Relaxed structures: Pbcm PbO(100) on Ima2 Ca2Ga2O5(010)

3 cells of PbO(100) on 1 of Ca2Ga2O5(010), with [010] along [001]; the film is strained by +2.8% and −2.9% in the plane and +0.4% along its normal. The learned potential PET-MAD placed the film on the substrate, for up to three pairs of terminations. DFT then relaxed up to 6 Å on each side of the interface, with the rest of the substrate held and the rest of the film rigid, and the same atoms of each slab alone.

The interface (28 Ca, 28 Ga, 118 O and 48 Pb atoms), relaxed in r2SCAN+rVV10:
222
Lattice="5.3456 0 0 0 14.5744 0 0 0 56" pbc="T T F"
O 1.135 7.356 7.165
O 1.134 14.507 7.166
O 0.627 10.93 7.567
O 3.067 2.041 7.795
O 3.063 5.251 7.792
Ga 2.344 10.927 7.983
Ca 5.335 1.585 8.098
Ca 5.335 5.705 8.09
Ga 2.546 0.203 8.276
Ga 2.546 7.092 8.277
Ca 5.325 8.951 8.289
Ca 5.324 12.91 8.288
Ga 2.588 3.647 8.528
O 3.025 9.343 8.486
O 3.023 12.51 8.488
O 0.711 3.646 8.874
O 4.104 0.163 9.484
O 4.104 7.12 9.487
O 1.469 0.322 9.801
O 1.469 6.966 9.8
O 3.329 3.645 10.264
Ga 5.196 3.645 10.586
O 0.266 9.338 10.592
O 0.263 12.525 10.592
Ca 2.705 8.831 10.799
Ca 2.707 13.031 10.796
Ga 0.074 7.301 11.007
Ga 0.074 14.561 11.009
Ca 2.735 1.608 11.191
Ca 2.733 5.681 11.191
O 0.163 2.063 11.41
O 0.165 5.223 11.413
Ga 5.187 10.931 11.382
O 3.307 10.931 11.681
O 1.402 7.5 12.424
O 4.075 7.5 12.371
O 1.402 14.361 12.424
O 4.075 14.361 12.371
O 0.63 10.931 13.103
O 2.922 2.052 13.397
O 2.922 5.235 13.397
Ga 2.505 10.931 13.401
Ca 0.016 1.56 13.642
Ca 0.016 5.727 13.642
Ga 2.751 0 13.79
Ga 2.751 7.287 13.79
Ca 0.016 8.848 13.938
Ca 0.016 13.014 13.938
Ga 2.505 3.644 14.179
O 2.922 9.339 14.183
O 2.922 12.522 14.183
O 0.63 3.644 14.477
O 1.402 0.213 15.156
O 4.075 0.213 15.209
O 1.402 7.074 15.156
O 4.075 7.074 15.209
O 3.303 3.644 15.888
Ga 5.178 3.644 16.186
O 0.249 9.339 16.182
O 0.249 12.522 16.182
Ca 2.688 8.848 16.427
Ca 2.688 13.014 16.427
Ga 0.078 0 16.575
Ga 0.078 7.287 16.575
Ca 2.688 1.56 16.723
Ca 2.688 5.727 16.723
O 0.249 2.052 16.969
O 0.249 5.235 16.969
Ga 5.178 10.931 16.964
O 3.303 10.931 17.262
O 4.075 7.5 17.941
O 4.075 14.361 17.941
O 1.402 7.5 17.994
O 1.402 14.361 17.994
O 0.63 10.931 18.673
O 2.922 2.052 18.967
O 2.922 5.235 18.967
Ga 2.505 10.931 18.971
Ca 0.016 1.56 19.212
Ca 0.016 5.727 19.212
Ga 2.751 0 19.36
Ga 2.751 7.287 19.36
Ca 0.016 8.848 19.508
Ca 0.016 13.014 19.508
Ga 2.505 3.644 19.75
O 2.922 9.339 19.754
O 2.922 12.522 19.754
O 0.63 3.644 20.047
O 1.358 0.215 20.649
O 1.359 7.071 20.651
O 4.033 0.205 20.859
O 4.033 7.082 20.86
O 3.312 3.645 21.456
O 0.19 9.348 21.747
O 0.188 12.513 21.746
Ga 5.189 3.644 21.756
Ca 2.746 8.891 21.958
Ca 2.749 12.967 21.958
Ga 0.093 0.003 22.145
Ga 0.09 7.284 22.149
Ca 2.704 1.578 22.335
Ca 2.703 5.711 22.34
O 0.268 2.053 22.529
O 0.266 5.233 22.533
Ga 5.198 10.93 22.573
O 3.326 10.928 22.863
O 1.531 7.538 23.321
O 1.534 14.325 23.317
O 4.189 7.465 23.732
O 4.196 14.396 23.73
O 0.686 10.932 24.278
Ga 2.573 10.929 24.595
O 3.027 2.055 24.665
O 3.019 5.235 24.672
Ca 0.016 1.683 24.808
Ca 0.008 5.596 24.812
Ga 2.597 7.409 24.842
Ga 2.606 14.448 24.832
Ca 5.344 8.905 25.191
Ca 0.006 12.96 25.193
O 3.005 9.312 25.313
O 3.014 12.547 25.302
Ga 2.433 3.641 25.374
O 0.65 3.639 25.575
O 1.22 0.092 26.004
O 1.2 7.194 26.003
Pb 2.601 13.536 28.238
Pb 5.334 1.329 28.281
Pb 2.562 3.722 28.326
Pb 0.011 6.136 28.272
Pb 2.625 8.494 28.279
Pb 0.07 10.994 28.263
O 0.427 8.376 28.814
O 2.206 10.793 28.796
O 0.423 13.228 28.777
O 2.143 1.174 28.871
O 0.434 3.55 28.888
O 2.164 5.913 28.885
O 4.856 10.812 30.342
O 3.116 3.523 30.402
O 4.858 1.081 30.453
O 4.868 5.983 30.492
O 3.087 8.357 30.503
O 3.077 13.288 30.475
Pb 2.683 11.021 30.949
Pb 2.688 1.252 31.026
Pb 5.274 3.744 31.032
Pb 5.272 8.55 30.988
Pb 5.266 13.431 30.968
Pb 2.691 6.158 31.052
Pb 0.009 1.298 34.194
Pb 2.579 3.741 34.193
Pb 0.009 6.156 34.194
Pb 2.579 8.599 34.193
Pb 0.009 11.014 34.194
Pb 2.579 13.457 34.193
O 2.188 1.301 34.745
O 0.4 3.727 34.745
O 2.188 6.159 34.745
O 0.4 8.585 34.745
O 2.188 11.017 34.745
O 0.4 13.443 34.745
O 4.861 1.305 36.369
O 3.071 3.724 36.367
O 4.861 6.163 36.369
O 3.071 8.582 36.367
O 4.861 11.021 36.369
O 3.071 13.441 36.367
Pb 2.682 1.299 36.918
Pb 5.251 3.737 36.919
Pb 2.682 6.157 36.918
Pb 5.251 8.596 36.919
Pb 2.682 11.015 36.918
Pb 5.251 13.454 36.919
Pb 0.009 1.298 40.13
Pb 2.579 3.741 40.13
Pb 0.009 6.156 40.13
Pb 2.579 8.599 40.13
Pb 0.009 11.014 40.13
Pb 2.579 13.457 40.13
O 2.188 1.301 40.681
O 0.4 3.727 40.682
O 2.188 6.159 40.681
O 0.4 8.585 40.682
O 2.188 11.017 40.681
O 0.4 13.443 40.682
O 4.861 1.305 42.306
O 3.071 3.724 42.304
O 4.861 6.163 42.306
O 3.071 8.582 42.304
O 4.861 11.021 42.306
O 3.071 13.441 42.304
Pb 2.682 1.299 42.854
Pb 5.251 3.737 42.855
Pb 2.682 6.157 42.854
Pb 5.251 8.596 42.855
Pb 2.682 11.015 42.854
Pb 5.251 13.454 42.855
Pb 0.019 1.312 46.068
Pb 2.59 3.741 46.067
Pb 0.019 6.17 46.068
Pb 2.59 8.599 46.067
Pb 0.019 11.028 46.068
Pb 2.59 13.457 46.067
O 2.206 1.304 46.607
O 0.404 3.734 46.608
O 2.206 6.162 46.607
O 0.404 8.592 46.608
O 2.206 11.02 46.607
O 0.404 13.45 46.608
O 4.885 1.308 48.238
O 3.073 3.735 48.236
O 4.885 6.166 48.238
O 3.073 8.594 48.236
O 4.885 11.024 48.238
O 3.073 13.452 48.236
Pb 2.694 1.306 48.774
Pb 5.264 3.733 48.775
Pb 2.694 6.165 48.774
Pb 5.264 8.591 48.775
Pb 2.694 11.023 48.774
Pb 5.264 13.45 48.775

The strained slab of Pbcm PbO(100) alone (48 O and 48 Pb atoms), relaxed in r2SCAN+rVV10:
96
Lattice="5.3456 0 0 0 14.5744 0 0 0 33.6" pbc="T T F"
Pb 5.273 1.186 6.544
Pb 2.504 3.615 6.543
Pb 5.274 6.044 6.543
Pb 2.504 8.473 6.542
Pb 5.274 10.902 6.543
Pb 2.504 13.331 6.543
O 2.101 1.378 7.111
O 0.33 3.808 7.112
O 2.102 6.236 7.111
O 0.331 8.666 7.111
O 2.102 11.095 7.111
O 0.33 13.524 7.112
O 4.772 1.376 8.694
O 3.006 3.807 8.693
O 4.772 6.234 8.693
O 3.006 8.665 8.692
O 4.772 11.092 8.693
O 3.006 13.522 8.692
Pb 2.599 1.19 9.265
Pb 5.177 3.618 9.264
Pb 2.599 6.048 9.264
Pb 5.178 8.476 9.264
Pb 2.599 10.906 9.264
Pb 5.178 13.334 9.264
Pb 5.266 1.234 12.486
Pb 2.49 3.678 12.486
Pb 5.266 6.092 12.486
Pb 2.49 8.536 12.486
Pb 5.266 10.951 12.486
Pb 2.49 13.394 12.486
O 2.099 1.238 13.037
O 0.311 3.663 13.038
O 2.099 6.096 13.037
O 0.311 8.522 13.038
O 2.099 10.954 13.037
O 0.311 13.38 13.038
O 4.773 1.242 14.662
O 2.982 3.661 14.66
O 4.773 6.1 14.662
O 2.982 8.519 14.66
O 4.773 10.958 14.662
O 2.982 13.377 14.66
Pb 2.593 1.236 15.21
Pb 5.163 3.674 15.211
Pb 2.593 6.094 15.21
Pb 5.163 8.532 15.211
Pb 2.593 10.952 15.21
Pb 5.163 13.39 15.211
Pb 5.266 1.234 18.422
Pb 2.49 3.678 18.422
Pb 5.266 6.092 18.422
Pb 2.49 8.536 18.422
Pb 5.266 10.951 18.422
Pb 2.49 13.394 18.422
O 2.099 1.238 18.973
O 0.311 3.663 18.974
O 2.099 6.096 18.973
O 0.311 8.522 18.974
O 2.099 10.954 18.973
O 0.311 13.38 18.974
O 4.773 1.242 20.598
O 2.982 3.661 20.596
O 4.773 6.1 20.598
O 2.982 8.519 20.596
O 4.773 10.958 20.598
O 2.982 13.377 20.596
Pb 2.593 1.236 21.146
Pb 5.163 3.674 21.147
Pb 2.593 6.094 21.146
Pb 5.163 8.532 21.147
Pb 2.593 10.952 21.146
Pb 5.163 13.39 21.147
Pb 5.277 1.249 24.36
Pb 2.502 3.678 24.359
Pb 5.277 6.107 24.36
Pb 2.502 8.536 24.359
Pb 5.277 10.965 24.36
Pb 2.502 13.394 24.359
O 2.117 1.24 24.899
O 0.315 3.671 24.9
O 2.117 6.099 24.899
O 0.315 8.529 24.9
O 2.117 10.957 24.899
O 0.315 13.387 24.9
O 4.797 1.245 26.53
O 2.985 3.672 26.528
O 4.797 6.103 26.53
O 2.985 8.53 26.528
O 4.797 10.961 26.53
O 2.985 13.388 26.528
Pb 2.605 1.243 27.066
Pb 5.175 3.67 27.067
Pb 2.605 6.101 27.066
Pb 5.175 8.528 27.067
Pb 2.605 10.959 27.066
Pb 5.175 13.386 27.067

The interface (28 Ca, 28 Ga, 118 O and 48 Pb atoms), relaxed in r2SCAN+rVV10:
222
Lattice="5.3456 0 0 0 14.5744 0 0 0 56" pbc="T T F"
O 4.294 7.371 7.152
O 4.292 14.496 7.152
O 0.68 10.931 7.547
O 2.547 2.04 7.825
O 2.545 5.252 7.824
Ca 0.135 1.558 8.029
Ca 0.135 5.734 8.03
Ga 2.343 10.93 8.136
Ga 2.946 0.212 8.328
Ga 2.948 7.081 8.329
Ca 5.263 8.989 8.337
Ca 5.263 12.876 8.334
Ga 2.386 3.646 8.644
O 3.023 9.388 8.694
O 3.023 12.471 8.694
O 0.476 3.645 8.919
O 1.366 0.091 9.404
O 1.368 7.196 9.41
O 4.041 0.398 9.851
O 4.044 6.891 9.852
O 3.253 3.644 10.333
Ga 5.131 3.643 10.645
O 0.219 9.327 10.663
O 0.214 12.536 10.661
Ca 2.695 8.833 10.878
Ca 2.697 13.03 10.876
Ga 0.078 7.297 11.039
Ga 0.078 14.568 11.039
Ca 2.647 1.607 11.237
Ca 2.647 5.682 11.236
O 0.302 2.079 11.445
O 0.3 5.208 11.447
Ga 5.162 10.932 11.437
O 3.288 10.931 11.732
O 4.075 7.5 12.411
O 4.075 14.361 12.411
O 1.402 7.5 12.464
O 1.402 14.361 12.464
O 0.63 10.931 13.143
O 2.922 2.052 13.437
O 2.922 5.235 13.437
Ga 2.505 10.931 13.441
Ca 0.016 1.56 13.682
Ca 0.016 5.727 13.682
Ga 2.751 0 13.83
Ga 2.751 7.287 13.83
Ca 0.016 8.848 13.978
Ca 0.016 13.014 13.978
Ga 2.505 3.644 14.22
O 2.922 9.339 14.224
O 2.922 12.522 14.224
O 0.63 3.644 14.517
O 1.402 0.213 15.197
O 4.075 0.213 15.249
O 1.402 7.074 15.197
O 4.075 7.074 15.249
O 3.303 3.644 15.929
Ga 5.178 3.644 16.226
O 0.249 9.339 16.222
O 0.249 12.522 16.222
Ca 2.688 8.848 16.467
Ca 2.688 13.014 16.467
Ga 0.078 0 16.615
Ga 0.078 7.287 16.615
Ca 2.688 1.56 16.764
Ca 2.688 5.727 16.764
O 0.249 2.052 17.009
O 0.249 5.235 17.009
Ga 5.178 10.931 17.005
O 3.303 10.931 17.302
O 1.402 7.5 18.034
O 4.075 7.5 17.982
O 1.402 14.361 18.034
O 4.075 14.361 17.982
O 0.63 10.931 18.714
O 2.922 2.052 19.007
O 2.922 5.235 19.007
Ga 2.505 10.931 19.011
Ca 0.016 1.56 19.252
Ca 0.016 5.727 19.252
Ga 2.751 0 19.401
Ga 2.751 7.287 19.401
Ca 0.016 8.848 19.548
Ca 0.016 13.014 19.548
Ga 2.505 3.644 19.79
O 2.922 9.339 19.794
O 2.922 12.522 19.794
O 0.63 3.644 20.087
O 4.143 0.211 20.696
O 4.127 7.086 20.747
O 1.444 7.094 20.832
O 1.456 0.169 20.875
O 3.298 3.655 21.486
Ga 5.163 3.61 21.786
O 0.249 12.548 21.816
O 0.292 9.404 21.863
Ca 2.657 8.884 22.003
Ca 2.628 12.946 21.968
Ga 0.076 7.272 22.18
Ga 0.016 14.554 22.18
Ca 2.649 1.615 22.365
Ca 2.677 5.716 22.372
O 0.243 2 22.541
O 0.2 5.213 22.556
Ga 5.151 10.993 22.666
O 3.27 10.915 22.887
O 3.851 14.391 23.271
O 3.999 7.562 23.363
O 1.321 7.38 23.769
O 1.193 14.349 24.136
O 0.559 11.065 24.381
O 3.014 2.326 24.465
Ga 2.448 10.897 24.593
O 2.855 5.342 24.713
Ca 5.187 1.687 24.816
Ca 5.265 5.592 24.816
Ga 2.916 7.376 24.895
Ga 2.887 14.245 24.857
Ca 0.12 8.876 25.074
Ga 2.306 3.704 25.33
O 2.562 9.241 25.321
O 3.052 12.39 25.395
O 0.546 3.646 25.634
Ca 0.049 12.928 25.811
O 4.093 0.164 26.111
O 4.333 7.255 26.1
Pb 0.215 1.217 28.237
Pb 0.082 10.563 28.232
Pb 2.898 13.376 28.178
Pb 2.985 3.552 28.318
Pb 0.173 5.974 28.302
Pb 2.864 8.248 28.271
O 5.125 12.954 28.418
O 3.296 10.548 28.781
O 3.443 0.945 28.904
O 5.116 3.383 28.889
O 3.353 5.73 28.905
O 5.037 8.173 28.924
O 0.645 10.593 30.323
O 0.7 0.856 30.381
O 2.422 3.314 30.397
O 2.44 13.054 30.422
O 0.651 5.777 30.535
O 2.401 8.145 30.535
Pb 0.226 13.186 30.734
Pb 2.827 10.796 30.921
Pb 2.838 1.036 31.022
Pb 0.27 3.542 31.038
Pb 2.834 5.963 31.073
Pb 0.244 8.343 31.07
Pb 0.128 1.109 34.185
Pb 2.905 3.524 34.185
Pb 0.128 5.968 34.185
Pb 2.905 8.382 34.185
Pb 0.128 10.826 34.185
Pb 2.905 13.24 34.185
O 3.295 1.095 34.737
O 5.083 3.527 34.736
O 3.295 5.953 34.737
O 5.083 8.386 34.736
O 3.295 10.811 34.737
O 5.083 13.244 34.736
O 0.621 1.092 36.359
O 2.411 3.531 36.361
O 0.621 5.951 36.359
O 2.411 8.39 36.361
O 0.621 10.809 36.359
O 2.411 13.248 36.361
Pb 2.801 1.106 36.91
Pb 0.232 3.525 36.909
Pb 2.801 5.964 36.91
Pb 0.232 8.383 36.909
Pb 2.801 10.822 36.91
Pb 0.232 13.241 36.909
Pb 0.128 1.109 40.121
Pb 2.905 3.524 40.122
Pb 0.128 5.968 40.121
Pb 2.905 8.382 40.122
Pb 0.128 10.826 40.121
Pb 2.905 13.24 40.122
O 3.295 1.095 40.673
O 5.083 3.527 40.673
O 3.295 5.953 40.673
O 5.083 8.386 40.673
O 3.295 10.811 40.673
O 5.083 13.244 40.673
O 0.621 1.092 42.295
O 2.411 3.531 42.297
O 0.621 5.951 42.295
O 2.411 8.39 42.297
O 0.621 10.809 42.295
O 2.411 13.248 42.297
Pb 2.801 1.106 42.847
Pb 0.232 3.525 42.846
Pb 2.801 5.964 42.847
Pb 0.232 8.383 42.846
Pb 2.801 10.822 42.847
Pb 0.232 13.241 42.846
Pb 0.14 1.109 46.058
Pb 2.915 3.538 46.059
Pb 0.14 5.968 46.058
Pb 2.915 8.396 46.059
Pb 0.14 10.826 46.058
Pb 2.915 13.255 46.059
O 3.299 1.102 46.6
O 5.101 3.53 46.598
O 3.299 5.96 46.6
O 5.101 8.388 46.598
O 3.299 10.819 46.6
O 5.101 13.246 46.598
O 0.623 1.103 48.228
O 2.435 3.534 48.23
O 0.623 5.962 48.228
O 2.435 8.392 48.23
O 0.623 10.82 48.228
O 2.435 13.25 48.23
Pb 2.813 1.102 48.767
Pb 0.243 3.533 48.765
Pb 2.813 5.96 48.767
Pb 0.243 8.391 48.765
Pb 2.813 10.818 48.767
Pb 0.243 13.249 48.765

The interface (28 Ca, 28 Ga, 118 O and 48 Pb atoms), relaxed in r2SCAN+rVV10:
222
Lattice="5.3456 0 0 0 14.5744 0 0 0 56" pbc="T T F"
O 4.321 14.499 7.11
O 0.966 7.349 7.176
O 0.661 10.903 7.498
O 2.605 2.127 7.724
O 2.974 5.313 7.812
Ca 0.232 1.568 7.963
Ga 2.335 10.752 7.998
Ca 5.219 5.728 8.141
Ga 3.002 0.343 8.251
Ga 2.431 7.142 8.255
Ca 5.245 8.951 8.29
Ca 5.266 12.844 8.293
O 2.944 9.092 8.393
Ga 2.473 3.733 8.571
O 3.184 12.1 8.743
O 0.593 3.687 8.884
O 1.438 0.03 9.23
O 4.076 7.094 9.604
O 4.079 0.369 9.802
O 1.45 6.929 9.824
O 3.296 3.6 10.267
Ga 5.17 3.606 10.601
O 0.281 9.372 10.571
O 0.256 12.562 10.639
Ca 2.694 8.796 10.826
Ca 2.703 12.98 10.765
Ga 0.06 7.274 11.019
Ga 0.077 14.538 11.035
Ca 2.679 1.587 11.214
Ca 2.76 5.681 11.2
O 0.342 2.029 11.373
Ga 5.182 10.939 11.396
O 0.127 5.17 11.461
O 3.311 10.913 11.709
O 1.402 7.5 12.439
O 4.075 7.5 12.386
O 1.402 14.361 12.439
O 4.075 14.361 12.386
O 0.63 10.931 13.118
O 2.922 2.052 13.411
O 2.922 5.235 13.411
Ga 2.505 10.931 13.416
Ca 0.016 1.56 13.657
Ca 0.016 5.727 13.657
Ga 2.751 0 13.805
Ga 2.751 7.287 13.805
Ca 0.016 8.848 13.953
Ca 0.016 13.014 13.953
Ga 2.505 3.644 14.194
O 2.922 9.339 14.198
O 2.922 12.522 14.198
O 0.63 3.644 14.492
O 1.402 0.213 15.171
O 4.075 0.213 15.224
O 1.402 7.074 15.171
O 4.075 7.074 15.224
O 3.303 3.644 15.903
Ga 5.178 3.644 16.201
O 0.249 9.339 16.196
O 0.249 12.522 16.196
Ca 2.688 8.848 16.442
Ca 2.688 13.014 16.442
Ga 0.078 0 16.59
Ga 0.078 7.287 16.59
Ca 2.688 1.56 16.738
Ca 2.688 5.727 16.738
O 0.249 2.052 16.983
O 0.249 5.235 16.983
Ga 5.178 10.931 16.979
O 3.303 10.931 17.277
O 1.402 7.5 18.009
O 4.075 7.5 17.956
O 1.402 14.361 18.009
O 4.075 14.361 17.956
O 0.63 10.931 18.688
O 2.922 2.052 18.982
O 2.922 5.235 18.982
Ga 2.505 10.931 18.986
Ca 0.016 1.56 19.227
Ca 0.016 5.727 19.227
Ga 2.751 0 19.375
Ga 2.751 7.287 19.375
Ca 0.016 8.848 19.523
Ca 0.016 13.014 19.523
Ga 2.505 3.644 19.764
O 2.922 9.339 19.768
O 2.922 12.522 19.768
O 0.63 3.644 20.062
O 1.374 0.21 20.695
O 4.151 7.085 20.667
O 4.062 0.214 20.802
O 1.476 7.099 20.866
O 3.325 3.623 21.458
Ga 5.188 3.682 21.778
O 0.28 9.282 21.823
O 0.192 12.431 21.784
Ca 2.652 8.905 21.955
Ca 2.751 12.983 21.98
Ga 0.066 0.012 22.143
Ga 0.014 7.28 22.134
Ca 2.691 1.536 22.36
Ca 2.661 5.636 22.419
O 0.266 5.301 22.544
O 0.299 2.11 22.573
Ga 5.2 10.852 22.653
O 3.318 10.931 22.895
O 3.88 7.45 23.274
O 1.461 14.283 23.355
O 4.085 14.448 23.544
O 1.265 7.515 24.245
O 3.132 4.751 24.433
O 0.678 10.874 24.364
Ga 2.545 11.043 24.614
Ca 5.221 1.695 24.807
Ca 5.216 5.594 24.845
O 2.91 1.807 24.899
Ga 2.966 7.716 24.886
Ca 5.243 12.997 24.926
Ga 2.418 14.489 24.943
O 2.983 12.677 25.322
Ga 2.334 3.497 25.398
O 3.163 9.55 25.425
O 0.582 3.626 25.673
Ca 0.148 8.962 25.854
O 0.888 0.047 25.988
O 4.156 7.151 26.12
Pb 3.023 8.569 28.225
Pb 0.337 6.155 28.289
Pb 0.243 11.393 28.269
Pb 0.366 1.443 28.393
Pb 3.113 3.823 28.379
O 5.257 8.971 28.439
Pb 3.031 13.682 28.378
O 3.458 11.403 28.86
O 3.455 1.641 28.951
O 5.228 4.014 28.976
O 3.566 6.437 28.958
O 5.251 13.781 28.973
O 0.836 6.519 30.43
O 0.802 11.346 30.37
O 2.555 4.061 30.466
O 2.571 8.888 30.47
O 0.801 1.61 30.64
O 2.562 13.803 30.562
Pb 0.353 8.764 30.766
Pb 2.97 11.121 30.992
Pb 2.986 1.439 31.131
Pb 0.408 3.856 31.122
Pb 2.971 6.345 31.079
Pb 0.401 13.597 31.121
Pb 0.261 1.432 34.245
Pb 3.037 3.846 34.245
Pb 0.261 6.29 34.245
Pb 3.037 8.704 34.245
Pb 0.261 11.148 34.245
Pb 3.037 13.562 34.245
O 3.428 1.417 34.797
O 5.216 3.85 34.796
O 3.428 6.276 34.797
O 5.216 8.708 34.796
O 3.428 11.134 34.797
O 5.216 13.566 34.796
O 0.753 1.415 36.419
O 2.544 3.854 36.421
O 0.753 6.273 36.419
O 2.544 8.712 36.421
O 0.753 11.131 36.419
O 2.544 13.57 36.421
Pb 2.934 1.428 36.97
Pb 0.364 3.848 36.969
Pb 2.934 6.286 36.97
Pb 0.364 8.706 36.969
Pb 2.934 11.144 36.97
Pb 0.364 13.564 36.969
Pb 0.261 1.432 40.181
Pb 3.037 3.846 40.181
Pb 0.261 6.29 40.181
Pb 3.037 8.704 40.181
Pb 0.261 11.148 40.181
Pb 3.037 13.562 40.181
O 3.428 1.417 40.733
O 5.216 3.85 40.732
O 3.428 6.276 40.733
O 5.216 8.708 40.732
O 3.428 11.134 40.733
O 5.216 13.566 40.732
O 0.753 1.415 42.355
O 2.544 3.854 42.357
O 0.753 6.273 42.355
O 2.544 8.712 42.357
O 0.753 11.131 42.355
O 2.544 13.57 42.357
Pb 2.934 1.428 42.906
Pb 0.364 3.848 42.905
Pb 2.934 6.286 42.906
Pb 0.364 8.706 42.905
Pb 2.934 11.144 42.906
Pb 0.364 13.564 42.905
Pb 0.273 1.432 46.118
Pb 3.048 3.861 46.119
Pb 0.273 6.29 46.118
Pb 3.048 8.719 46.119
Pb 0.273 11.148 46.118
Pb 3.048 13.577 46.119
O 3.432 1.425 46.66
O 5.234 3.852 46.658
O 3.432 6.283 46.66
O 5.234 8.711 46.658
O 3.432 11.141 46.66
O 5.234 13.569 46.658
O 0.756 1.426 48.287
O 2.568 3.857 48.289
O 0.756 6.284 48.287
O 2.568 8.715 48.289
O 0.756 11.142 48.287
O 2.568 13.573 48.289
Pb 2.946 1.424 48.826
Pb 0.376 3.855 48.825
Pb 2.946 6.282 48.826
Pb 0.376 8.713 48.825
Pb 2.946 11.14 48.826
Pb 0.376 13.571 48.825
